Relaxed surfaces of CaMgSi2O6 (C2/c)

Miller indices refer to the conventional cell with roughly a = 9.7 Å, b = 8.9 Å, c = 5.2 Å, beta = 105.9°. A slab's termination, or an adsorbate's site, needn't be the most stable one. Unless it was free, the lattice is the bulk crystal's, which may come from another functional.

A (010) slab (6 Ca, 6 Mg, 36 O and 12 Si atoms), relaxed in r2SCAN:
60
Lattice="5.2601 0 0 -2.5731 9.3819 0 0 0 28.07" pbc="T T F"
O -0.131 1.288 7.564
O 1.262 3.74 7.733
O 0.118 7.644 7.722
Mg 0.411 5.461 7.891
O 3.648 5.795 8.172
Si 0.705 2.345 8.367
Si -1.273 7.329 8.394
Ca 3.752 0.146 8.813
O -2.062 8.285 9.336
O 1.884 1.731 9.356
O -0.464 3.072 9.487
Ca 2.667 4.174 9.534
O 0.964 5.81 9.705
O 0.479 8.231 10.914
Mg -1.26 9.371 10.932
O 4.82 0.974 11.043
Si -0.406 2.558 11.022
Si 0.606 6.625 11.025
O 0.902 3.243 11.733
O 3.536 3.258 11.74
O -0.832 6.049 11.66
O 1.744 6.103 12.118
O 2.252 1.065 12.51
O -2.049 8.261 12.533
Si 2.221 2.669 12.586
Si 3.211 6.655 12.648
Mg 1.428 9.317 12.576
Ca 0.115 4.697 13.594
O 4.791 1.319 13.94
O 2.055 3.403 13.982
O 0.768 8.094 14.036
O 3.505 6.01 14.078
Ca 1.402 0.006 14.424
Si 4.498 1.964 15.371
Mg 2.715 4.626 15.443
Si 0.934 7.36 15.432
O -0.762 3.57 15.486
O 0.965 5.756 15.508
O 3.031 1.412 15.9
O -0.385 7.934 16.285
O 2.25 7.949 16.279
O 0.454 1.358 16.358
Si 1.892 1.934 16.993
O 3.534 5.665 16.975
Si -1.692 7.249 16.997
O 1.766 3.54 17.105
Mg 0.027 4.68 17.087
O 2.251 1.119 18.313
O -1.751 7.763 18.531
Ca 1.381 8.865 18.484
O -0.776 3.594 18.683
O 0.598 6.422 18.662
Ca 2.465 4.837 19.206
Si 0.013 2.638 19.625
Si -0.581 7.036 19.651
O 4.935 1.105 19.847
Mg 1.698 0.77 20.128
O 1.404 2.953 20.296
O -0.025 8.431 20.285
O -1.417 5.979 20.455

A (010) slab (10 Ca, 10 Mg, 60 O and 20 Si atoms), relaxed in r2SCAN with the first 40 atoms held:
100
Lattice="5.2601 0 0 -2.5731 9.3819 0 0 0 37.2957" pbc="T T F"
O 3.587 3.289 14.35
O 1.73 6.093 14.35
Mg 3.945 0 15.008
O 2.191 1.085 14.976
Si 2.185 2.687 15.027
Si 3.132 6.695 15.027
O -2.134 8.297 14.976
Ca 0.028 4.691 15.97
O 4.686 1.297 16.417
O 1.918 3.394 16.426
O 3.399 5.988 16.426
O 0.631 8.085 16.417
Ca 1.315 0 16.873
Si 4.419 2.004 17.815
Mg 2.659 4.691 17.834
Si 0.898 7.378 17.815
O -0.848 3.606 17.867
O 0.905 5.776 17.867
O 3.017 1.402 18.493
O 2.3 7.98 18.493
O 0.387 1.402 18.803
O -0.33 7.98 18.803
O 1.782 3.606 19.429
O 3.535 5.776 19.429
Si 1.789 2.004 19.481
Mg 0.028 4.691 19.461
Si -1.732 7.378 19.481
Ca 3.945 0 20.423
O 2.056 1.297 20.879
O -0.712 3.394 20.87
O 0.769 5.988 20.87
O -1.999 8.085 20.879
Ca 2.659 4.691 21.326
Mg 1.315 0 22.288
O 4.821 1.085 22.32
Si -0.445 2.687 22.268
Si 0.502 6.695 22.268
O 0.496 8.297 22.32
O 0.957 3.289 22.946
O -0.9 6.093 22.946
O 4.857 1.364 7.519
O 0.461 8.018 7.519
Ca 1.315 0 7.937
Si 4.385 2.034 8.856
Si 0.932 7.348 8.856
O 4.264 3.624 9.005
O 1.053 5.758 9.005
Mg 2.659 4.691 9.211
O 2.882 1.42 9.425
O 2.435 7.962 9.425
O 0.261 1.424 9.993
O -0.204 7.958 9.993
O 1.74 3.569 10.541
Mg 0.028 4.691 10.523
O 3.577 5.812 10.541
Si 1.731 1.961 10.551
Si -1.674 7.421 10.551
Ca 3.945 0 11.47
O 2.083 1.264 11.932
O -2.026 8.118 11.932
O -0.726 3.426 11.976
O 0.783 5.956 11.976
Ca 2.659 4.691 12.463
Mg 1.315 0 13.365
O 4.825 1.09 13.401
Si -0.447 2.692 13.354
Si 0.504 6.69 13.354
O 0.492 8.292 13.401
O 0.962 3.288 14.033
O -0.905 6.094 14.033
O 3.592 3.288 23.262
O 1.725 6.094 23.262
Mg 3.945 0 23.93
O 2.195 1.09 23.895
Si 2.183 2.692 23.941
Si 3.134 6.69 23.941
O -2.138 8.292 23.895
Ca 0.028 4.691 24.833
O 1.904 3.426 25.32
O 3.413 5.956 25.32
O 4.713 1.264 25.364
O 0.604 8.118 25.364
Ca 1.315 0 25.826
Si 4.361 1.961 26.745
Si 0.956 7.421 26.745
O -0.89 3.569 26.755
Mg 2.659 4.691 26.772
O 0.947 5.812 26.755
O 2.891 1.424 27.303
O 2.426 7.958 27.303
O 0.252 1.42 27.87
O -0.195 7.962 27.87
Mg 0.028 4.691 28.084
O 1.634 3.624 28.29
O -1.577 5.758 28.29
Si 1.755 2.034 28.44
Si -1.698 7.348 28.44
Ca 3.945 0 29.359
O 2.226 1.364 29.777
O -2.17 8.018 29.777
